Relaxed structures from a DFT study of the intrinsic stacking fault on (111) in a random zinc-blende Zn0.833Be0.167Se alloy

They can include metastable forms and reference structures, such as a clean host or a free molecule. Learned potentials proposed many of the starting structures, and made any amorphous part.

The alloy (Be12Se72Zn60), relaxed in r2SCAN:
144
Lattice="11.8402 -6.836 0 0 13.6719 0 1.9734 1.1393 19.3594" pbc="T T T"
Zn 0.051 4.53 0.333
Zn 7.882 -2.368 0.367
Zn 9.848 1.116 0.394
Zn 2.007 1.219 0.356
Zn 5.905 1.168 0.402
Be 3.994 4.6 0.373
Zn 7.849 4.614 0.44
Zn 11.79 4.572 0.433
Zn 2.052 7.948 0.414
Be 5.939 7.962 0.415
Zn 3.966 11.35 0.402
Zn 9.801 8.009 0.462
Se 3.994 4.586 2.654
Se 6.043 8.059 2.695
Se 7.9 -2.487 2.825
Se 11.829 -2.319 2.78
Se 5.951 1.107 2.836
Se 9.861 1.081 2.832
Se 1.952 1.168 2.799
Se 1.987 8.01 2.843
Se 3.934 11.401 2.838
Se 8.002 4.641 2.884
Se 11.671 4.659 2.883
Se 9.704 7.92 2.93
Zn 11.76 -4.6 3.637
Zn 3.961 2.309 3.588
Zn 7.919 2.31 3.628
Zn 11.81 2.317 3.64
Zn 1.988 5.681 3.576
Be 9.816 5.748 3.638
Zn 5.95 5.783 3.599
Zn 4.029 9.098 3.624
Be 7.852 9.072 3.628
Zn 1.925 12.544 3.626
Zn 5.974 -1.209 3.666
Zn 9.825 -1.228 3.654
Se 9.86 5.73 5.906
Se 3.981 2.303 6.035
Se 1.938 5.688 6.03
Se 7.741 9.169 5.964
Se 11.798 -4.585 6.075
Se 9.697 -1.261 6.106
Se 6.058 -1.226 6.123
Se 11.851 2.238 6.08
Se 7.893 2.312 6.06
Se 5.92 5.909 6.074
Se 4.088 9.029 6.076
Se 2.036 12.495 6.069
Be 7.858 -2.378 6.839
Zn 3.971 4.617 6.846
Zn 7.88 4.627 6.828
Zn 11.819 4.567 6.826
Zn 9.739 8.002 6.836
Zn 11.784 -2.288 6.877
Zn 1.987 1.139 6.853
Zn 5.948 1.109 6.881
Zn 9.836 1.082 6.868
Zn 2.04 7.972 6.9
Be 5.944 8.054 6.858
Zn 4.027 11.324 6.905
Se 7.896 -2.458 9.142
Se 5.931 8.132 9.191
Se 11.842 -2.251 9.317
Se 1.954 1.129 9.291
Se 5.929 1.096 9.324
Se 9.878 1.117 9.304
Se 3.961 4.583 9.28
Se 7.871 4.551 9.276
Se 11.808 4.578 9.269
Se 9.697 8.023 9.306
Se 2.124 8.078 9.356
Se 3.972 11.248 9.359
Zn 5.927 5.814 10.032
Be 7.845 9.117 9.998
Zn 11.778 -4.565 10.091
Zn 5.983 -1.227 10.092
Zn 9.786 -1.19 10.085
Zn 3.941 2.286 10.109
Zn 11.862 2.29 10.132
Zn 9.827 5.708 10.131
Zn 1.997 5.751 10.109
Be 4.018 9.111 10.059
Zn 1.992 12.493 10.082
Zn 7.905 2.268 10.175
Se 3.973 9.108 12.337
Se 7.909 9.109 12.288
Se 11.837 -4.566 12.536
Se 6.078 -1.058 12.542
Se 9.707 -1.072 12.537
Se 3.948 2.31 12.542
Se 1.931 5.735 12.54
Se 5.93 5.7 12.471
Se 2.001 12.53 12.512
Se 7.997 2.214 12.64
Se 11.7 2.333 12.584
Se 9.863 5.514 12.571
Zn 7.922 6.846 13.249
Zn 5.957 10.254 13.234
Zn 9.837 -3.394 13.293
Zn 4.004 0.001 13.305
Be 7.908 0.026 13.323
Zn 11.751 0.005 13.347
Zn 5.965 3.419 13.346
Be 9.836 3.371 13.342
Zn 3.96 6.85 13.324
Zn 11.818 6.791 13.333
Zn 1.973 10.216 13.257
Zn 1.968 3.454 13.414
Se 7.866 -0.01 15.583
Se 9.828 3.398 15.607
Se 3.921 0.013 15.739
Se 7.932 6.881 15.693
Se 1.984 10.188 15.699
Se 5.937 10.21 15.69
Se 10.032 -3.333 15.751
Se 11.835 -0.153 15.791
Se 5.78 3.515 15.789
Se 3.988 6.719 15.784
Se 11.855 6.855 15.767
Se 2.008 3.594 15.876
Zn 7.935 -2.296 16.503
Be 11.892 -2.275 16.546
Zn 9.85 1.1 16.483
Zn 5.918 1.172 16.495
Zn 11.825 4.523 16.491
Zn 7.864 4.584 16.531
Zn 1.983 7.894 16.534
Zn 3.951 11.378 16.527
Zn 1.973 1.235 16.568
Be 3.958 4.611 16.577
Zn 5.947 7.943 16.614
Zn 9.884 8.042 16.567
Se 11.867 -2.286 18.809
Se 5.933 1.113 18.932
Se 9.83 1.099 18.932
Se 11.779 4.56 18.938
Se 4.116 4.673 18.859
Se 1.949 1.188 19.004
Se 7.796 4.637 18.997
Se 2.005 7.986 18.962
Se 9.743 8.063 19.008
Se 7.872 11.218 18.959
Se 3.921 11.386 18.969
Se 6.075 7.921 19.075

The alloy (Be12Se72Zn60), relaxed in r2SCAN:
144
Lattice="11.8402 -6.836 0 0 13.6719 0 -1.9734 1.1393 19.363" pbc="T T T"
Zn 0.062 4.53 0.34
Zn 7.882 -2.361 0.387
Zn 9.853 1.129 0.383
Zn 2.01 1.208 0.355
Zn 5.909 1.169 0.409
Be 3.982 4.597 0.366
Zn 7.854 4.609 0.435
Zn 2.051 7.943 0.386
Be 5.925 7.964 0.431
Zn 3.959 11.345 0.371
Zn -0.04 11.404 0.439
Zn 9.81 8.002 0.453
Se 3.971 4.582 2.642
Se 6.017 8.061 2.72
Se 7.898 -2.471 2.848
Se 1.961 1.142 2.799
Se 5.957 1.107 2.845
Se 9.881 1.105 2.818
Se 0.022 4.524 2.791
Se 1.99 8.008 2.812
Se 3.915 11.39 2.8
Se 8.024 4.625 2.879
Se 9.73 7.903 2.917
Se -0.143 11.482 2.893
Zn 5.949 5.749 3.542
Zn 9.852 -1.202 3.617
Zn -0.06 2.234 3.625
Zn 3.956 2.309 3.576
Zn 7.932 2.299 3.646
Zn 2.003 5.716 3.628
Be 9.845 5.723 3.64
Be 7.873 9.053 3.589
Zn 5.924 -1.217 3.659
Zn 0 9.142 3.657
Zn 3.985 9.116 3.66
Zn 1.944 12.527 3.669
Se 9.919 5.664 5.913
Se 7.834 9.083 5.876
Se 3.939 2.324 6.021
Se 5.9 5.733 5.999
Se 5.747 -1.256 6.113
Se 9.822 -1.145 6.06
Se 7.907 2.24 6.083
Se 0.023 2.287 6.061
Se 1.99 5.899 6.099
Se 0.131 9.035 6.103
Se 3.812 9.181 6.125
Se 2.1 12.452 6.127
Zn 7.828 -2.328 6.837
Zn 0.025 4.611 6.844
Zn 7.9 4.576 6.804
Zn 9.829 7.964 6.776
Zn 2.008 1.111 6.88
Zn 5.88 1.094 6.855
Zn 9.924 1.142 6.924
Zn 3.924 4.608 6.875
Zn 5.845 8.017 6.867
Be 1.99 8.05 6.901
Zn 0.047 11.349 6.882
Be 3.907 11.319 6.884
Se 9.827 7.961 9.23
Se 1.975 8.132 9.221
Se 3.942 11.233 9.174
Se 7.89 -2.269 9.287
Se 1.982 1.103 9.323
Se 5.927 1.122 9.296
Se 3.922 4.546 9.311
Se 0.011 4.583 9.28
Se 7.874 4.579 9.252
Se 5.768 8.033 9.329
Se 0.012 11.259 9.342
Se 10.011 1.24 9.373
Be 3.902 9.124 10.01
Zn 5.851 -1.185 10.084
Zn 9.878 -1.096 10.099
Zn -0.026 2.278 10.08
Zn 7.909 2.295 10.129
Zn 5.895 5.707 10.125
Zn 9.881 5.671 10.077
Zn 1.972 5.81 10.05
Be 0.061 9.12 10.065
Zn 7.845 9.107 10.106
Zn 2.018 12.456 10.097
Zn 3.957 2.261 10.192
Se 0.023 9.118 12.34
Se 3.965 9.109 12.297
Se 2.127 -1.055 12.546
Se 5.764 -1.071 12.537
Se 9.818 -1.102 12.534
Se -0.007 2.31 12.521
Se 1.979 5.702 12.485
Se 9.891 5.704 12.506
Se 7.896 9.109 12.543
Se 7.748 2.335 12.582
Se 5.919 5.513 12.569
Se 4.048 2.211 12.651
Zn 9.86 3.388 13.249
Zn 2.011 10.257 13.237
Zn 5.894 -3.391 13.299
Zn 0.055 0.008 13.302
Be 3.962 0.024 13.327
Zn 7.804 0.008 13.35
Zn 2.008 3.414 13.341
Be 5.888 3.371 13.347
Zn 3.979 6.843 13.252
Zn 7.868 6.793 13.337
Zn 0.005 6.854 13.321
Zn 9.866 -3.378 13.419
Se 3.924 -0.013 15.587
Se 5.883 3.398 15.611
Se -0.022 0.016 15.734
Se 9.877 3.352 15.69
Se 3.99 6.878 15.697
Se 1.996 10.21 15.691
Se 6.091 -3.333 15.759
Se 7.889 -0.153 15.794
Se 1.832 3.514 15.785
Se 0.041 6.718 15.782
Se 7.907 6.859 15.77
Se 9.902 -3.243 15.881
Zn 3.994 -2.298 16.511
Zn 5.905 1.101 16.489
Zn 9.877 1.058 16.53
Zn 1.976 1.174 16.492
Zn 7.882 4.526 16.487
Zn 3.916 4.581 16.535
Zn 0.003 11.378 16.511
Zn 9.87 -5.603 16.567
Be 7.947 -2.272 16.557
Be 0.011 4.608 16.576
Zn 2.003 7.941 16.609
Zn 5.936 8.043 16.581
Se 7.922 -2.283 18.825
Se 1.993 1.114 18.928
Se 5.887 1.102 18.939
Se 7.84 4.568 18.932
Se 0.167 4.664 18.856
Se -0.031 11.381 18.95
Se 9.848 -5.655 19.002
Se 9.895 1.146 18.956
Se 3.847 4.637 19.003
Se 5.789 8.065 19.024
Se 3.931 11.218 18.968
Se 2.127 7.917 19.07

The alloy (Be12Se72Zn60), relaxed in r2SCAN:
144
Lattice="11.8402 -6.836 0 0 13.6719 0 0 -2.2787 19.358" pbc="T T T"
Zn 0.06 4.528 0.324
Be 3.992 4.595 0.346
Zn 7.885 -2.373 0.394
Zn 9.843 1.122 0.389
Zn 2.017 1.222 0.369
Zn 5.898 1.18 0.406
Zn 7.844 4.613 0.44
Zn 11.788 4.57 0.434
Zn 2.051 7.937 0.427
Be 5.931 7.952 0.418
Zn 3.957 11.339 0.396
Zn 9.807 -5.669 0.46
Se 3.991 4.576 2.616
Se 6.027 8.033 2.7
Se 3.915 -2.288 2.829
Se 5.934 1.139 2.841
Se 9.858 1.097 2.825
Se 1.971 1.181 2.817
Se 0.017 4.517 2.77
Se 9.716 -5.765 2.926
Se 7.905 -2.495 2.857
Se 7.99 4.641 2.886
Se 11.667 4.654 2.884
Se 1.989 7.989 2.861
Be 7.846 -4.646 3.615
Zn 11.765 -4.594 3.632
Zn 5.949 -1.191 3.608
Zn 9.86 -1.217 3.62
Zn 1.918 -1.122 3.618
Zn 7.916 2.314 3.642
Zn 11.816 2.312 3.644
Zn 3.959 2.35 3.647
Zn 2.022 5.657 3.598
Be 9.807 5.733 3.641
Zn 5.919 5.75 3.604
Zn 4.025 9.087 3.649
Se 7.71 -4.682 5.925
Se 9.825 5.683 5.913
Se 5.925 -1.111 6.045
Se 11.798 -4.557 6.07
Se 9.883 -1.189 6.064
Se 2.006 -1.123 6.059
Se 7.9 2.313 6.077
Se 3.966 2.501 6.109
Se 2.117 5.604 6.061
Se 5.771 5.769 6.084
Se 4.088 9.029 6.109
Se 0.066 9.079 6.083
Zn 9.77 -5.709 6.804
Zn 7.867 -2.372 6.817
Zn 2.003 1.199 6.846
Zn 11.821 4.576 6.827
Be 5.896 7.907 6.83
Zn 3.984 -2.314 6.878
Zn 9.877 1.122 6.865
Zn 5.899 1.187 6.875
Zn 0.068 4.567 6.913
Be 3.962 4.641 6.901
Zn 7.813 4.624 6.861
Zn 2.061 7.901 6.898
Se 5.934 7.821 9.135
Se 3.953 4.719 9.218
Se 9.852 -5.673 9.26
Se 3.952 -2.32 9.321
Se 7.906 -2.311 9.265
Se 5.891 1.124 9.313
Se 9.847 1.146 9.299
Se 1.985 1.166 9.282
Se 7.738 4.621 9.326
Se 11.801 4.554 9.27
Se 0.152 4.662 9.363
Se 2.005 7.832 9.355
Zn 3.946 2.396 10.05
Be 5.879 5.717 9.998
Zn 7.823 -4.602 10.086
Zn 1.956 -1.135 10.095
Zn 9.882 -1.147 10.135
Zn 0.005 2.324 10.084
Zn 7.86 2.292 10.129
Be 2.042 5.7 10.073
Zn 9.808 5.708 10.102
Zn 4.013 9.033 10.091
Zn 0.028 9.085 10.081
Zn 5.937 -1.169 10.175
Se 1.996 5.696 12.344
Se 5.936 5.699 12.288
Se 7.738 -4.489 12.535
Se 11.789 -4.523 12.522
Se 1.972 -1.11 12.532
Se 3.952 2.284 12.484
Se 9.865 5.696 12.541
Se 0.031 9.119 12.511
Se 4.106 9.198 12.542
Se 6.027 -1.21 12.639
Se 9.723 -1.091 12.585
Se 7.891 2.098 12.573
Zn 5.95 3.432 13.245
Zn 3.982 6.84 13.238
Be 5.937 -3.394 13.326
Zn 3.991 -0.005 13.337
Be 7.863 -0.049 13.342
Zn 11.833 -0.032 13.253
Zn 1.974 3.431 13.317
Zn 9.845 3.377 13.332
Zn 7.863 6.864 13.297
Zn 2.034 10.257 13.309
Zn 9.78 -3.416 13.354
Zn -0.001 0.04 13.414
Se 5.894 -3.428 15.587
Se 7.856 -0.022 15.605
Se 5.959 3.468 15.688
Se 0.007 6.773 15.696
Se 3.965 6.797 15.693
Se 1.95 10.268 15.742
Se 9.861 -3.569 15.798
Se 3.807 0.095 15.78
Se 2.01 3.302 15.777
Se 9.884 3.444 15.767
Se 8.059 6.925 15.755
Se 0.034 0.177 15.876
Zn 7.875 -2.318 16.494
Zn 3.947 -2.244 16.498
Zn 9.849 1.111 16.487
Zn 5.891 1.168 16.515
Zn 0.01 4.48 16.535
Zn 1.974 7.959 16.527
Zn 5.964 7.959 16.513
Be 9.918 -5.69 16.552
Be 1.984 1.191 16.567
Zn 3.97 4.527 16.604
Zn 7.911 4.626 16.568
Zn 0.005 11.491 16.572
Se 9.894 -5.705 18.817
Se 2.144 1.249 18.843
Se 3.961 -2.31 18.936
Se 7.849 -2.323 18.945
Se 9.801 1.146 18.933
Se 11.826 -9.066 19.009
Se 5.823 1.221 18.979
Se 0.028 4.569 18.962
Se 7.768 4.644 19.009
Se 5.901 7.796 18.97
Se 1.939 7.956 18.969
Se 4.096 4.5 19.064

The alloy (Be12Se72Zn60), relaxed in r2SCAN:
144
Lattice="11.8402 -6.836 0 0 13.6719 0 -1.9734 1.1393 19.3615" pbc="T T T"
Zn 2.004 1.212 0.342
Zn 0.067 4.535 0.343
Zn 7.888 -2.361 0.374
Zn 9.845 1.131 0.372
Zn 5.908 1.163 0.413
Be 3.986 4.595 0.356
Zn 11.783 4.578 0.416
Zn 2.054 7.945 0.419
Be 5.933 7.963 0.427
Zn 3.96 11.342 0.4
Zn 9.802 -5.66 0.477
Zn 7.841 4.613 0.454
Se 3.973 4.572 2.627
Se 6.029 8.058 2.711
Se 7.915 -2.466 2.833
Se 5.953 1.098 2.849
Se 9.857 1.115 2.806
Se 1.944 1.155 2.784
Se 0.031 4.532 2.794
Se 3.915 11.389 2.833
Se 7.984 4.642 2.902
Se 9.705 7.925 2.949
Se 1.988 8.012 2.851
Se -0.189 11.508 2.864
Zn 9.864 -1.191 3.606
Zn -0.071 2.244 3.628
Zn 3.95 2.3 3.559
Zn 7.915 2.312 3.649
Zn 2.024 5.698 3.629
Be 9.802 5.743 3.649
Zn 5.909 5.763 3.578
Be 7.848 9.083 3.615
Zn -0.03 9.174 3.607
Zn 1.905 12.533 3.613
Zn 5.954 -1.227 3.655
Zn 4.016 9.1 3.658
Se 9.814 5.71 5.913
Se 7.732 9.178 5.918
Se 9.902 -1.123 6.042
Se 3.942 2.26 5.996
Se 5.759 5.779 6.042
Se 0.03 9.141 6.035
Se 5.916 -1.342 6.104
Se -0.005 2.305 6.059
Se 7.877 2.271 6.081
Se 2.136 5.798 6.094
Se 4.069 9.038 6.118
Se 1.966 12.484 6.051
Zn 9.78 -3.434 6.797
Zn 3.965 -0.04 6.821
Zn 5.882 3.46 6.834
Zn 7.825 6.876 6.772
Be 5.886 10.178 6.841
Zn -0.029 13.657 6.824
Zn 7.867 -0.052 6.872
Zn 9.88 3.432 6.876
Zn 2.007 3.462 6.868
Zn 0.06 6.862 6.87
Be 3.982 6.897 6.868
Zn 2.044 10.195 6.921
Se 9.827 -3.405 9.247
Se 7.91 6.814 9.229
Se 3.97 6.977 9.166
Se 5.776 10.168 9.152
Se 3.924 0.008 9.258
Se 7.852 -0.02 9.312
Se 10.019 3.324 9.335
Se 5.924 3.424 9.272
Se 1.991 3.456 9.311
Se 0.003 6.982 9.322
Se 0.023 13.647 9.271
Se 1.988 10.104 9.385
Be 3.941 9.089 10.002
Zn 5.858 -1.21 10.079
Zn 9.882 -1.11 10.088
Zn -0.02 2.286 10.079
Zn 7.915 2.287 10.13
Zn 5.893 5.72 10.077
Zn 9.887 5.654 10.08
Zn 2.008 5.787 10.051
Be 0.052 9.097 10.095
Zn 7.825 9.118 10.056
Zn 1.997 12.467 10.114
Zn 3.963 2.274 10.177
Se 4 9.089 12.302
Se 0.01 9.121 12.37
Se 7.892 -4.551 12.507
Se 5.775 -1.08 12.538
Se 9.836 -1.103 12.528
Se 0 2.305 12.525
Se 5.912 5.512 12.534
Se 1.999 5.691 12.491
Se 9.883 5.701 12.513
Se 2.118 -1.054 12.563
Se 4.053 2.202 12.64
Se 7.751 2.33 12.586
Zn 2.028 10.245 13.229
Zn 5.907 -3.393 13.315
Zn 0.043 0.004 13.319
Be 3.966 0.016 13.323
Zn 7.817 0 13.349
Zn 2.017 3.404 13.347
Be 5.888 3.371 13.331
Zn 9.849 3.393 13.278
Zn 0.022 6.849 13.325
Zn 3.993 6.836 13.27
Zn 7.854 6.805 13.311
Zn 9.867 -3.381 13.405
Se 3.924 -0.013 15.584
Se 5.88 3.402 15.596
Se -0.028 0.015 15.749
Se 9.872 3.357 15.713
Se 3.992 6.877 15.709
Se 7.901 6.865 15.748
Se 1.999 10.209 15.69
Se 6.093 -3.331 15.768
Se 7.894 -0.152 15.794
Se 1.834 3.508 15.789
Se 0.044 6.718 15.784
Se 9.901 -3.241 15.868
Zn 3.993 -2.296 16.514
Zn 5.907 1.104 16.477
Zn 9.881 1.058 16.539
Zn 1.976 1.168 16.499
Zn 7.869 4.537 16.482
Zn 3.917 4.576 16.536
Zn 0.008 11.376 16.526
Zn 9.859 -5.598 16.561
Be 7.953 -2.271 16.557
Be 0.011 4.607 16.57
Zn 2.002 7.944 16.615
Zn 5.941 8.043 16.585
Se 7.931 -2.282 18.825
Se 0.168 4.667 18.847
Se 1.99 1.107 18.936
Se 5.883 1.102 18.926
Se 7.821 4.573 18.927
Se 9.834 -5.643 18.996
Se 9.899 1.153 18.966
Se 3.848 4.631 19.002
Se 5.795 8.065 19.026
Se 3.93 11.219 18.971
Se -0.032 11.382 18.968
Se 2.127 7.92 19.076

The alloy (Be12Se72Zn60), relaxed in r2SCAN:
144
Lattice="11.8402 -6.836 0 0 13.6719 0 0 -2.2787 19.359" pbc="T T T"
Zn 2.006 1.218 0.347
Zn 0.066 4.536 0.337
Zn 7.887 -2.361 0.375
Zn 9.841 1.131 0.378
Zn 5.9 1.166 0.408
Be 3.987 4.593 0.354
Zn 7.841 4.616 0.448
Zn 11.777 4.576 0.432
Zn 2.052 7.951 0.423
Be 5.93 7.965 0.427
Zn 3.955 11.337 0.41
Zn 9.805 -5.66 0.469
Se 3.979 4.562 2.624
Se 6.031 8.056 2.71
Se 7.917 -2.47 2.833
Se 3.912 -2.3 2.844
Se 5.942 1.099 2.844
Se 9.852 1.112 2.813
Se 1.951 1.163 2.789
Se 0.032 4.53 2.786
Se 9.714 -5.747 2.94
Se 7.986 4.641 2.896
Se 11.651 4.663 2.882
Se 1.986 8.017 2.855
Be 7.858 -4.597 3.609
Zn 11.772 -4.589 3.632
Zn 5.95 -1.226 3.637
Zn 9.866 -1.196 3.605
Zn 1.909 -1.131 3.607
Zn 3.952 2.301 3.595
Zn 7.903 2.311 3.642
Zn 11.804 2.324 3.636
Zn 2.029 5.697 3.601
Be 9.799 5.749 3.647
Zn 5.911 5.761 3.566
Zn 4.021 9.081 3.685
Se 7.748 -4.508 5.907
Se 9.798 5.729 5.911
Se 1.969 -1.164 6.042
Se 9.908 -1.134 6.042
Se 3.948 2.266 6.041
Se 5.761 5.769 6.028
Se 11.839 -4.521 6.063
Se 5.915 -1.337 6.081
Se 7.854 2.268 6.072
Se 2.149 5.791 6.059
Se 0.018 9.113 6.07
Se 4.087 9.003 6.151
Zn 11.802 -6.843 6.816
Be 5.92 -3.487 6.804
Zn 9.778 -3.44 6.812
Zn 7.871 -0.059 6.846
Zn 9.852 3.446 6.832
Zn 7.802 6.872 6.805
Zn 3.977 -0.047 6.854
Zn 2 3.486 6.877
Zn 5.891 3.479 6.878
Zn 0.082 6.812 6.888
Be 3.983 6.83 6.898
Zn 2.056 10.206 6.854
Se 5.915 -3.425 9.081
Se 3.959 6.692 9.227
Se 11.809 -6.822 9.261
Se 9.809 -3.444 9.267
Se 3.974 0.037 9.3
Se 7.906 0.002 9.281
Se 9.884 3.41 9.28
Se 1.973 3.567 9.324
Se 5.94 3.572 9.328
Se 0.153 6.73 9.342
Se 7.737 6.768 9.277
Se 2.02 10.237 9.293
Be 5.882 5.704 10.04
Zn 4.014 9.033 10.041
Zn 7.81 -4.585 10.08
Zn 5.941 -1.185 10.126
Zn 9.888 -1.153 10.126
Zn 1.97 -1.123 10.09
Zn 0 2.318 10.077
Zn 7.883 2.291 10.122
Zn 3.957 2.356 10.086
Be 2.039 5.693 10.061
Zn 9.811 5.712 10.1
Zn 0.036 9.069 10.076
Se 1.999 5.713 12.345
Se 5.947 5.692 12.33
Se 7.744 -4.478 12.533
Se 11.803 -4.513 12.52
Se 1.971 -1.11 12.532
Se 3.959 2.263 12.517
Se 9.866 5.708 12.543
Se 0.022 9.119 12.511
Se 4.106 9.203 12.507
Se 6.025 -1.226 12.605
Se 9.731 -1.088 12.581
Se 7.888 2.091 12.568
Zn 3.987 6.854 13.242
Be 5.934 -3.397 13.312
Be 7.86 -0.057 13.327
Zn 3.997 -0.029 13.349
Zn 11.835 -0.027 13.265
Zn 1.987 3.444 13.321
Zn 5.955 3.423 13.271
Zn 9.838 3.384 13.327
Zn 7.869 6.878 13.312
Zn 2.033 10.252 13.296
Zn 9.79 -3.411 13.352
Zn 0.004 0.048 13.413
Se 5.89 -3.431 15.575
Se 7.849 -0.025 15.593
Se 5.962 3.462 15.711
Se 0.005 6.773 15.704
Se 3.963 6.801 15.696
Se 1.949 10.266 15.732
Se 9.866 -3.569 15.795
Se 3.81 0.085 15.79
Se 2.013 3.305 15.781
Se 9.877 3.445 15.761
Se 8.062 6.929 15.767
Se 0.036 0.178 15.874
Zn 3.946 -2.254 16.501
Zn 7.873 -2.32 16.477
Zn 9.84 1.111 16.479
Zn 5.891 1.159 16.53
Zn 0.012 4.479 16.54
Zn 1.971 7.963 16.53
Zn 5.962 7.963 16.514
Be 9.924 -5.688 16.556
Be 1.986 1.191 16.566
Zn 3.971 4.53 16.613
Zn 7.912 4.629 16.581
Zn 0.001 11.489 16.56
Se 9.902 -5.698 18.821
Se 2.142 1.251 18.842
Se 3.958 -2.315 18.938
Se 7.852 -2.316 18.927
Se 9.793 1.154 18.925
Se 5.821 1.215 18.995
Se 0.03 4.575 18.967
Se 11.813 4.608 18.998
Se 7.767 4.651 19.022
Se 5.9 7.804 18.971
Se 1.934 7.968 18.97
Se 4.096 4.505 19.076

The alloy (Be12Se72Zn60), relaxed in r2SCAN:
144
Lattice="11.8402 -6.836 0 0 13.6719 0 1.9734 1.1393 19.3597" pbc="T T T"
Zn 0.066 4.535 0.34
Zn 7.882 -2.362 0.369
Zn 9.845 1.129 0.377
Zn 2.001 1.216 0.351
Zn 5.902 1.158 0.412
Be 3.988 4.593 0.363
Zn 7.841 4.614 0.447
Zn 11.779 4.578 0.426
Zn 2.052 7.948 0.427
Be 5.931 7.96 0.426
Zn 3.956 11.342 0.402
Zn 9.8 8.012 0.467
Se 3.983 4.569 2.636
Se 6.033 8.054 2.708
Se 7.912 -2.467 2.827
Se 11.876 -2.304 2.79
Se 5.948 1.088 2.848
Se 9.863 1.111 2.811
Se 1.944 1.164 2.794
Se 3.913 11.39 2.836
Se 7.986 4.644 2.895
Se 11.652 4.671 2.875
Se 9.708 7.929 2.937
Se 1.993 8.018 2.858
Zn 11.763 -4.588 3.636
Zn 9.864 -1.201 3.6
Zn 3.955 2.298 3.577
Zn 7.91 2.31 3.624
Zn 11.813 2.335 3.627
Zn 2.03 5.699 3.618
Zn 5.918 5.763 3.592
Be 9.8 5.753 3.64
Be 7.852 9.083 3.602
Zn 1.906 12.541 3.616
Zn 5.953 -1.236 3.665
Zn 4.028 9.102 3.661
Se 9.804 5.73 5.901
Se 7.742 9.178 5.9
Se 9.896 -1.149 6.035
Se 3.949 2.257 6.018
Se 11.818 -4.527 6.07
Se 5.919 -1.358 6.117
Se 7.862 2.267 6.051
Se 11.87 2.298 6.061
Se 2.145 5.798 6.079
Se 5.777 5.782 6.062
Se 4.097 9.039 6.12
Se 1.967 12.498 6.055
Zn 9.762 -3.446 6.842
Zn 3.976 -0.049 6.847
Zn 7.873 -0.05 6.84
Zn 9.853 3.448 6.817
Zn 1.998 3.467 6.849
Zn 11.801 6.822 6.829
Zn 7.835 6.903 6.802
Zn 11.894 -0.004 6.854
Zn 5.893 3.461 6.858
Be 3.985 6.899 6.863
Zn 2.068 10.199 6.888
Be 5.928 10.159 6.864
Se 3.949 6.98 9.154
Se 5.939 10.096 9.206
Se 9.691 -3.496 9.303
Se 3.985 -0.014 9.288
Se 7.868 0.011 9.271
Se 11.803 -0.022 9.298
Se 1.949 3.438 9.286
Se 9.876 3.434 9.26
Se 5.937 3.465 9.301
Se 11.843 6.805 9.276
Se 7.917 6.985 9.272
Se 2.129 10.149 9.339
Zn 5.913 5.798 10.032
Be 4.018 9.085 10.005
Be 7.847 9.103 10.038
Zn 11.78 -4.557 10.085
Zn 5.947 -1.247 10.081
Zn 9.805 -1.177 10.115
Zn 3.946 2.293 10.103
Zn 11.858 2.279 10.124
Zn 9.84 5.706 10.127
Zn 2.015 5.753 10.064
Zn 2.005 12.486 10.075
Zn 7.912 2.286 10.168
Se 3.971 9.11 12.305
Se 7.915 9.098 12.328
Se 11.841 -4.55 12.534
Se 6.065 -1.069 12.54
Se 3.948 2.301 12.542
Se 1.951 5.746 12.509
Se 5.925 5.688 12.474
Se 1.994 12.532 12.511
Se 9.727 -1.067 12.564
Se 7.998 2.205 12.635
Se 11.699 2.334 12.581
Se 9.854 5.511 12.57
Zn 1.975 10.215 13.248
Zn 5.948 10.246 13.24
Zn 9.842 -3.391 13.315
Zn 3.998 -0.007 13.313
Be 7.906 0.017 13.32
Zn 5.964 3.407 13.348
Be 9.834 3.367 13.341
Zn 7.914 6.833 13.268
Zn 11.81 6.8 13.324
Zn 3.968 6.86 13.321
Zn 11.777 0.009 13.352
Zn 1.978 3.468 13.405
Se 7.863 -0.013 15.582
Se 9.828 3.396 15.604
Se 3.919 0.013 15.744
Se 7.932 6.874 15.709
Se 1.984 10.188 15.692
Se 5.934 10.209 15.695
Se 10.036 -3.331 15.769
Se 11.845 -0.151 15.795
Se 5.782 3.511 15.789
Se 3.99 6.722 15.779
Se 11.852 6.862 15.759
Se 2.01 3.599 15.869
Zn 7.933 -2.297 16.51
Zn 9.851 1.097 16.476
Zn 5.918 1.17 16.499
Zn 11.824 4.528 16.479
Zn 7.865 4.575 16.538
Zn 1.99 7.898 16.539
Zn 3.946 11.377 16.531
Be 11.899 -2.27 16.555
Zn 1.97 1.24 16.56
Be 3.959 4.61 16.569
Zn 5.947 7.944 16.619
Zn 9.884 8.041 16.578
Se 11.874 -2.28 18.821
Se 4.115 4.669 18.847
Se 5.929 1.107 18.936
Se 9.828 1.101 18.926
Se 11.769 4.57 18.925
Se 1.942 1.192 18.997
Se 7.794 4.628 19.003
Se 2.006 7.99 18.966
Se 9.738 8.065 19.019
Se 7.87 11.218 18.968
Se 3.909 11.383 18.971
Se 6.07 7.919 19.08
